Relaxed point defects in TaON (P21/c)

Each is one defect in a periodic cell, named by the atoms that it adds and removes. Nearby atoms may have rearranged, and its site needn't be the most stable one. Unless it was free, the lattice is the bulk crystal's, which may come from another functional.

Zr in place of one Ta atom (N32O32Ta31Zr, charge +1), loosely relaxed in r2SCAN:
96
Lattice="-1.7301 0 10.2271 9.0782 0 5.1072 -0.865 10.0694 5.1136" pbc="T T T"
Zr 0.94 0.257 1.676
N -0.174 3.783 2.685
O 1.654 0.929 3.525
Ta 0.329 2.329 4.057
O 2.053 3.434 4.346
N 3.848 1.235 5.032
N 4.382 3.801 5.212
N -0.631 3.891 5.226
N -0.82 9.29 5.183
O 6.151 1.624 5.895
O 1.179 6.736 5.877
O 1.14 1.707 5.967
Ta 2.881 2.757 6.228
Ta 2.931 7.767 6.219
Ta 7.788 2.741 6.29
Ta -0.088 0.228 6.57
Ta 4.869 0.228 6.577
Ta -0.076 5.317 6.57
Ta 4.884 5.259 6.555
O 1.643 4.21 6.873
O 6.605 4.156 6.903
O 1.694 9.118 6.975
N 3.399 1.299 7.572
N 8.347 1.348 7.631
N 3.419 6.32 7.557
N -1.011 3.737 7.783
N 3.943 3.753 7.765
N -1.085 8.732 7.799
N 3.988 8.782 7.768
O 0.746 0.847 8.446
O 0.755 5.928 8.443
O 5.718 5.905 8.449
O 5.701 0.865 8.465
Ta 2.462 4.815 8.763
Ta 7.437 4.874 8.781
Ta 2.497 9.824 8.821
Ta -0.465 2.249 9.123
Ta 4.468 2.306 9.119
Ta -0.521 7.305 9.124
Ta 4.452 7.326 9.109
O 1.204 3.378 9.383
O 6.183 3.403 9.428
O 6.15 8.382 9.388
O 1.198 8.419 9.455
N 2.97 1.232 10.111
N 7.951 1.234 10.148
N 2.976 6.262 10.121
N 7.998 6.43 10.094
N -1.514 3.645 10.342
N 3.505 3.811 10.318
N -1.472 8.835 10.329
N 3.515 8.834 10.333
O 0.349 1.727 10.994
O 5.274 1.659 11.004
O 0.299 6.667 11.018
O 5.281 6.701 11.035
Ta 2.036 2.74 11.32
Ta 6.997 2.759 11.321
Ta 2.01 7.762 11.324
Ta 6.936 7.824 11.328
Ta 3.994 0.238 11.632
Ta -0.947 5.19 11.659
Ta 4.019 5.256 11.676
O 5.729 4.149 11.996
O 0.777 4.171 11.99
O 0.761 9.196 11.992
O 5.714 9.22 11.995
N 7.5 6.311 12.648
N 2.522 1.281 12.679
N 7.496 1.306 12.674
N 2.545 6.315 12.674
N 3.076 3.742 12.886
N -1.926 8.752 12.861
N 3.067 8.771 12.873
O 4.83 0.883 13.506
O -0.11 5.92 13.541
O 4.846 5.864 13.566
Ta 1.609 4.798 13.886
Ta 6.563 4.752 13.865
Ta 1.608 9.844 13.871
Ta 6.566 9.849 13.882
Ta 3.572 2.295 14.231
Ta -1.296 7.317 14.17
Ta 3.603 7.313 14.215
O 5.327 8.372 14.5
O 5.317 3.315 14.554
O 0.318 8.462 14.567
N 7.193 0.764 15.221
N 7.107 6.181 15.213
N 2.116 6.256 15.227
N 2.643 8.834 15.415
O 4.431 6.648 16.104
Ta 6.149 7.733 16.389
O 4.847 9.167 16.972
N 6.679 6.303 17.756
Ta 5.586 9.8 18.784

Zr in place of one Ta atom (N32O32Ta31Zr, charge +3), loosely relaxed in r2SCAN:
96
Lattice="-1.7301 0 10.2271 9.0782 0 5.1072 -0.865 10.0694 5.1136" pbc="T T T"
Zr 0.901 0.24 1.391
N -0.184 3.673 2.679
O 1.627 0.831 3.382
Ta 0.376 2.235 4.019
O 2.083 3.344 4.31
N 3.846 1.208 5.012
N -0.664 8.836 5.111
N -0.564 3.773 5.215
N 4.384 3.784 5.214
O 1.179 1.642 5.907
O 6.144 1.624 5.915
O 1.163 6.69 5.887
Ta 2.922 2.707 6.199
Ta 7.86 2.658 6.242
Ta 2.907 7.763 6.196
Ta 0.023 5.17 6.509
Ta -0.065 0.231 6.569
Ta 4.885 0.213 6.557
Ta 4.903 5.24 6.56
O 1.651 4.17 6.807
O 6.614 4.14 6.891
O 1.637 9.088 6.948
N 3.382 6.303 7.548
N 8.373 1.156 7.611
N 3.428 1.286 7.567
N -1.058 8.182 7.645
N 3.955 8.775 7.738
N 3.917 3.75 7.767
N -1.098 3.945 7.778
O 0.733 0.883 8.45
O 0.713 5.898 8.436
O 5.708 5.9 8.434
O 5.68 0.863 8.538
Ta 2.458 4.824 8.773
Ta 7.421 4.794 8.767
Ta 2.485 9.834 8.767
Ta 4.42 2.331 9.139
Ta -0.514 2.353 9.123
Ta 4.398 7.296 9.054
O 6.11 8.458 9.281
O 1.192 3.434 9.406
Ta -0.345 7.245 9.414
O 6.165 3.404 9.45
O 1.226 8.436 9.52
N 2.965 1.246 10.12
N 2.935 6.271 10.125
N 7.908 1.247 10.153
N 7.927 6.228 10.189
N -1.437 8.858 10.24
N 3.497 3.825 10.324
N 3.543 8.831 10.319
N -1.504 3.782 10.368
O 0.343 1.716 10.943
O 5.262 6.649 10.927
O 5.263 1.707 11.032
Ta 6.822 7.872 11.002
O 0.342 6.653 11.148
Ta 2.031 2.756 11.326
Ta 6.976 2.798 11.331
Ta 2.086 7.802 11.388
Ta 4.024 0.237 11.658
Ta 3.996 5.258 11.681
Ta -0.981 5.186 11.756
O 0.759 4.158 12.008
O 5.722 4.213 12.03
O 0.785 9.2 12.005
O 5.776 9.219 11.99
N 2.525 1.282 12.673
N 7.558 1.383 12.66
N 2.563 6.327 12.706
N 7.584 6.97 12.756
N -1.879 8.792 12.825
N 3.079 3.747 12.886
N 3.106 8.796 12.893
O 4.855 0.897 13.544
O 4.897 5.952 13.546
O -0.148 5.857 13.623
Ta 1.589 4.797 13.901
Ta 1.584 9.858 13.884
Ta 6.457 9.965 13.941
Ta 6.438 4.74 13.972
Ta 3.56 2.27 14.225
Ta -1.388 7.331 14.242
Ta 3.593 7.338 14.252
O 0.322 8.429 14.549
O 5.323 8.403 14.538
O 5.272 3.376 14.595
N 7.065 1.281 15.169
N 2.129 6.245 15.241
N 7.107 6.219 15.242
N 2.639 8.852 15.423
O 4.433 6.68 16.127
Ta 6.135 7.783 16.407
O 4.912 9.259 17.032
N 6.639 6.319 17.813
Ta 5.73 9.924 18.913

Zr in place of one Ta atom (N32O32Ta31Zr, atomic moments summing to 0.8 μB), relaxed in r2SCAN:
96
Lattice="-1.7301 0 10.2271 9.0782 0 5.1072 -0.865 10.0694 5.1136" pbc="T T T"
Zr 0.825 0.202 1.471
N -0.144 3.756 2.662
O 1.625 0.902 3.391
Ta 0.366 2.3 4.016
O 2.065 3.408 4.338
N 3.843 1.231 5.004
N -0.599 3.796 5.217
N 4.373 3.803 5.214
N -0.643 8.791 5.182
O 1.164 1.646 5.909
O 6.142 1.649 5.888
O 1.186 6.668 5.889
Ta 2.896 2.746 6.218
Ta 7.855 2.757 6.2
Ta 2.913 7.77 6.22
Ta -0.071 0.211 6.576
Ta 4.885 0.23 6.558
Ta -0.07 5.259 6.56
Ta 4.897 5.257 6.557
O 1.637 4.156 6.885
O 6.606 4.157 6.883
O 1.679 9.14 6.923
N 3.398 1.285 7.558
N 8.296 1.329 7.588
N 3.422 6.315 7.558
N -1.032 3.738 7.772
N 3.947 3.742 7.768
N -1.091 8.736 7.799
N 3.967 8.776 7.779
O 5.696 0.864 8.45
O 0.756 5.918 8.444
O 5.725 5.906 8.446
O 0.74 0.877 8.453
Ta 2.467 4.812 8.768
Ta 7.437 4.801 8.768
Ta 2.467 9.831 8.78
Ta -0.502 2.305 9.13
Ta 4.454 2.286 9.113
Ta -0.514 7.313 9.121
Ta 4.46 7.318 9.115
O 1.207 3.418 9.427
O 6.173 3.389 9.436
O 6.147 8.426 9.438
O 1.193 8.433 9.451
N 2.978 1.229 10.114
N 7.929 1.233 10.101
N 7.953 6.241 10.113
N 2.973 6.266 10.118
N -1.463 3.822 10.327
N 3.514 3.81 10.321
N -1.463 8.846 10.342
N 3.504 8.838 10.331
O 5.282 1.642 11.005
O 0.337 1.706 10.971
O 0.314 6.681 11.013
O 5.282 6.667 11.001
Ta 2.029 2.75 11.319
Ta 6.989 2.758 11.321
Ta 2.028 7.776 11.33
Ta 6.989 7.766 11.322
Ta 4.024 0.229 11.675
Ta -0.938 5.265 11.68
Ta 4.02 5.26 11.672
O 0.777 4.174 11.996
O 5.733 4.156 11.994
O 0.766 9.189 12.009
O 5.726 9.194 11.989
N 7.507 1.277 12.647
N 2.54 1.285 12.669
N 2.55 6.323 12.672
N 7.528 6.298 12.659
N 3.076 3.747 12.885
N -1.887 8.778 12.883
N 3.07 8.78 12.886
O 4.848 0.874 13.557
O -0.109 5.914 13.564
O 4.86 5.918 13.555
Ta 1.598 4.808 13.883
Ta 6.568 4.811 13.877
Ta 1.595 9.837 13.891
Ta 6.551 9.826 13.871
Ta 3.589 2.289 14.226
Ta -1.382 7.321 14.238
Ta 3.593 7.322 14.229
O 5.298 3.405 14.547
O 0.332 8.434 14.564
O 5.298 8.426 14.559
N 7.038 1.266 15.168
N 2.125 6.258 15.226
N 7.085 6.27 15.224
N 2.647 8.839 15.443
O 4.426 6.671 16.119
Ta 6.135 7.777 16.439
O 4.874 9.187 17.112
N 6.655 6.323 17.784
Ta 5.69 9.819 18.992

Zr in place of one Ta atom (N32O32Ta31Zr, charge +2, atomic moments summing to 0.7 μB), loosely relaxed in r2SCAN:
96
Lattice="-1.7301 0 10.2271 9.0782 0 5.1072 -0.865 10.0694 5.1136" pbc="T T T"
Zr 0.891 0.227 1.393
N -0.181 3.679 2.678
O 1.62 0.828 3.392
Ta 0.361 2.237 4.024
O 2.076 3.351 4.315
N 3.84 1.217 5.013
N -0.667 8.835 5.108
N -0.573 3.793 5.229
N 4.376 3.789 5.214
O 6.14 1.63 5.906
O 1.175 1.652 5.914
O 1.165 6.701 5.889
Ta 2.905 2.726 6.207
Ta 7.864 2.659 6.239
Ta 2.915 7.769 6.201
Ta -0.009 5.241 6.54
Ta -0.071 0.237 6.572
Ta 4.885 0.216 6.559
Ta 4.904 5.24 6.561
O 1.633 4.188 6.827
O 6.612 4.138 6.884
O 1.655 9.105 6.937
N 8.375 1.167 7.599
N 3.424 1.288 7.567
N 3.393 6.308 7.55
N -1.116 8.254 7.688
N 3.961 8.778 7.744
N 3.922 3.746 7.767
N -1.097 3.934 7.79
O 5.71 5.896 8.437
O 5.7 0.846 8.514
O 0.734 0.884 8.458
O 0.734 5.896 8.461
Ta 2.46 4.82 8.773
Ta 7.425 4.788 8.763
Ta 2.481 9.837 8.771
Ta 4.438 2.31 9.131
Ta -0.518 2.353 9.125
Ta 4.413 7.304 9.063
O 6.115 8.455 9.299
O 1.198 3.425 9.413
O 6.168 3.397 9.443
Ta -0.387 7.27 9.376
O 1.216 8.433 9.506
N 2.972 1.242 10.12
N 7.915 1.227 10.139
N 7.932 6.227 10.147
N 2.945 6.269 10.126
N 3.505 3.818 10.322
N 3.531 8.833 10.32
N -1.445 8.859 10.28
N -1.501 3.782 10.366
O 5.27 6.651 10.938
O 0.341 1.715 10.954
O 5.27 1.697 11.025
Ta 6.864 7.843 11.041
O 0.335 6.658 11.134
Ta 2.032 2.752 11.323
Ta 6.987 2.793 11.326
Ta 2.071 7.793 11.378
Ta 4.028 0.238 11.66
Ta -0.974 5.198 11.742
Ta 3.999 5.254 11.675
O 0.763 4.16 12.006
O 5.73 4.216 12.02
O 0.782 9.207 12.001
O 5.754 9.219 11.97
N 2.527 1.282 12.674
N 7.556 1.379 12.662
N 2.557 6.323 12.7
N 7.635 6.893 12.719
N -1.883 8.795 12.835
N 3.077 3.746 12.885
N 3.095 8.79 12.89
O 4.852 0.898 13.545
O -0.144 5.865 13.616
O 4.884 5.943 13.551
Ta 1.585 4.796 13.899
Ta 1.582 9.858 13.884
Ta 6.495 9.89 13.904
Ta 6.448 4.752 13.971
Ta 3.561 2.275 14.227
Ta -1.391 7.334 14.229
Ta 3.586 7.332 14.247
O 0.326 8.428 14.547
O 5.32 8.396 14.538
O 5.276 3.381 14.585
N 7.065 1.278 15.171
N 2.125 6.246 15.238
N 7.109 6.218 15.252
N 2.644 8.852 15.424
O 4.428 6.679 16.127
Ta 6.135 7.782 16.421
O 4.906 9.249 17.041
N 6.642 6.32 17.804
Ta 5.722 9.911 18.928

Zr in place of one Ta atom (N64O64Ta63Zr, charge -1), relaxed in r2SCAN:
192
Lattice="-8.2131 0 -10.2208 9.9432 -10.0694 -0.0064 -9.9432 -10.0694 0.0064" pbc="T T T"
N -7.998 -1.277 -10.159
N -7.949 -16.319 -10.122
N -12.92 -11.297 -10.112
N -7.953 -11.296 -10.114
N -2.99 -11.297 -10.12
N -12.916 -6.257 -10.121
N -7.952 -6.273 -10.116
N -2.984 -6.264 -10.118
O -6.139 -18.428 -9.477
O -11.142 -13.462 -9.434
O -6.175 -13.455 -9.44
O -1.21 -13.469 -9.444
O -11.143 -8.429 -9.435
O -6.173 -8.429 -9.436
O -1.213 -8.421 -9.44
O -6.168 -3.402 -9.443
Ta -9.425 -17.407 -9.115
Ta -14.386 -12.368 -9.106
Ta -9.429 -12.36 -9.116
Ta -4.463 -12.36 -9.12
Ta -14.404 -7.32 -9.126
Ta -9.431 -7.328 -9.115
Ta -4.459 -7.327 -9.119
Ta -9.443 -2.296 -9.123
Ta -7.433 -14.878 -8.77
Ta -2.465 -14.879 -8.772
Ta -12.402 -9.842 -8.764
Ta -7.433 -9.843 -8.769
Ta -2.464 -9.842 -8.774
Zr 2.535 -9.848 -8.763
Ta -7.427 -4.811 -8.775
Ta -2.453 -4.814 -8.773
O -5.704 -15.953 -8.456
O -0.761 -10.938 -8.461
O -10.689 -15.98 -8.442
O -15.613 -10.989 -8.413
O -10.685 -10.942 -8.449
O -5.72 -10.943 -8.45
O -10.693 -5.914 -8.449
O -5.716 -5.916 -8.449
N -8.912 -13.81 -7.768
N -3.936 -13.81 -7.773
N -13.879 -8.781 -7.768
N -8.91 -8.783 -7.77
N -3.946 -8.779 -7.773
N -8.905 -3.771 -7.78
N -3.931 -3.753 -7.77
N 0.969 -8.738 -7.724
N -8.365 -16.375 -7.561
N -3.413 -16.39 -7.558
N -8.382 -11.357 -7.56
N -3.418 -11.358 -7.561
N -8.383 -6.331 -7.562
N -3.412 -6.325 -7.563
N -13.322 -11.363 -7.548
N 1.495 -11.4 -7.54
O -6.6 -14.217 -6.881
O -1.633 -14.229 -6.885
O -11.573 -9.191 -6.877
O -6.606 -9.194 -6.881
O -1.655 -9.203 -6.875
O -6.604 -4.16 -6.883
O -1.628 -4.16 -6.884
O 3.357 -9.171 -6.828
Ta -9.858 -15.334 -6.562
Ta -4.892 -15.329 -6.562
Ta -14.83 -10.302 -6.551
Ta -9.862 -10.296 -6.561
Ta -4.892 -10.295 -6.562
Ta 0.077 -10.29 -6.565
Ta -9.861 -5.262 -6.565
Ta -4.891 -5.261 -6.563
Ta -2.892 -17.846 -6.215
Ta -7.864 -12.813 -6.214
Ta -2.892 -12.812 -6.214
Ta 2.068 -12.82 -6.217
Ta -7.864 -7.779 -6.214
Ta -2.895 -7.779 -6.216
Ta 2.074 -7.784 -6.213
Ta -2.885 -2.747 -6.214
O -6.152 -16.729 -5.889
O -11.118 -11.71 -5.888
O -6.152 -11.707 -5.893
O -1.191 -11.711 -5.89
O -11.122 -6.676 -5.893
O -6.151 -6.676 -5.897
O -1.18 -6.679 -5.897
O -6.156 -1.643 -5.888
N -4.365 -18.907 -5.211
N -9.34 -13.875 -5.213
N -4.371 -13.874 -5.215
N 0.592 -13.877 -5.22
N -9.341 -8.84 -5.218
N -4.374 -8.84 -5.216
N 0.597 -8.847 -5.19
N -4.372 -3.805 -5.217
N -3.842 -16.332 -5.005
N -8.814 -11.298 -5.008
N -3.847 -11.296 -5.004
N 1.124 -11.298 -4.995
N -8.813 -6.263 -5.006
N -3.845 -6.261 -5.007
N 1.122 -6.262 -5.007
N -3.845 -1.23 -5.003
O -2.062 -18.498 -4.326
O -7.036 -13.461 -4.325
O -2.067 -13.464 -4.326
O 2.903 -13.463 -4.325
O -7.033 -8.425 -4.327
O -2.07 -8.426 -4.324
O 2.899 -8.416 -4.309
O -2.063 -3.393 -4.326
Ta -5.326 -17.393 -4.007
Ta -10.292 -12.357 -4.003
Ta -5.323 -12.36 -4.006
Ta -0.356 -12.355 -4.008
Ta -10.293 -7.326 -4.004
Ta -5.324 -7.323 -4.008
Ta -0.352 -7.328 -4.008
Ta -5.329 -2.289 -4.008
Ta -3.325 -14.877 -3.66
Ta 1.643 -14.876 -3.663
Ta -8.293 -9.843 -3.661
Ta -3.329 -9.841 -3.657
Ta 1.644 -9.841 -3.653
Ta 6.617 -9.84 -3.663
Ta -3.325 -4.806 -3.66
Ta 1.646 -4.806 -3.66
O -6.584 -15.974 -3.338
O -1.613 -15.98 -3.342
O -11.557 -10.946 -3.336
O -6.58 -10.945 -3.339
O -1.617 -10.943 -3.337
O 3.357 -10.943 -3.342
O -6.581 -5.903 -3.346
O -1.614 -5.91 -3.343
N -4.805 -13.814 -2.661
N 0.167 -13.812 -2.663
N -9.764 -8.782 -2.67
N -4.806 -8.778 -2.661
N 0.16 -8.779 -2.65
N 5.135 -8.778 -2.665
N -4.803 -3.743 -2.665
N 0.163 -3.745 -2.662
N -4.281 -16.391 -2.45
N 0.689 -16.388 -2.457
N -9.24 -11.354 -2.462
N 5.657 -11.357 -2.457
N -4.277 -6.323 -2.454
N 0.695 -6.324 -2.452
N -4.28 -11.358 -2.448
N 0.686 -11.356 -2.446
O -2.5 -14.223 -1.773
O 2.473 -14.221 -1.778
O -7.468 -9.196 -1.772
O -2.502 -9.194 -1.769
O 2.468 -9.195 -1.765
O 7.434 -9.195 -1.778
O -2.503 -4.162 -1.771
O 2.474 -4.162 -1.776
Ta -5.761 -15.33 -1.451
Ta -0.789 -15.329 -1.451
Ta 4.182 -10.294 -1.455
Ta -5.754 -5.254 -1.455
Ta -0.787 -5.267 -1.453
Ta -10.729 -10.293 -1.441
Ta -5.761 -10.297 -1.447
Ta -0.789 -10.295 -1.448
Ta 1.211 -17.845 -1.102
Ta -3.76 -12.813 -1.102
Ta 1.21 -12.812 -1.105
Ta 6.18 -12.811 -1.11
Ta -3.76 -7.777 -1.103
Ta 1.21 -7.778 -1.102
Ta 6.184 -7.776 -1.109
Ta 1.199 -2.737 -1.104
O -2.058 -16.731 -0.785
O -7.019 -11.708 -0.774
O -2.049 -11.709 -0.782
O 2.921 -11.707 -0.787
O -7.008 -6.651 -0.802
O -2.046 -6.679 -0.784
O 2.924 -6.677 -0.787
O -2.079 -1.635 -0.786
N -0.299 -18.874 -0.146
N -5.228 -13.882 -0.107
N -0.27 -13.868 -0.107
N 4.698 -13.872 -0.109
N -5.231 -8.841 -0.106
N -0.268 -8.842 -0.101
N 4.703 -8.84 -0.111
N -0.271 -3.828 -0.106
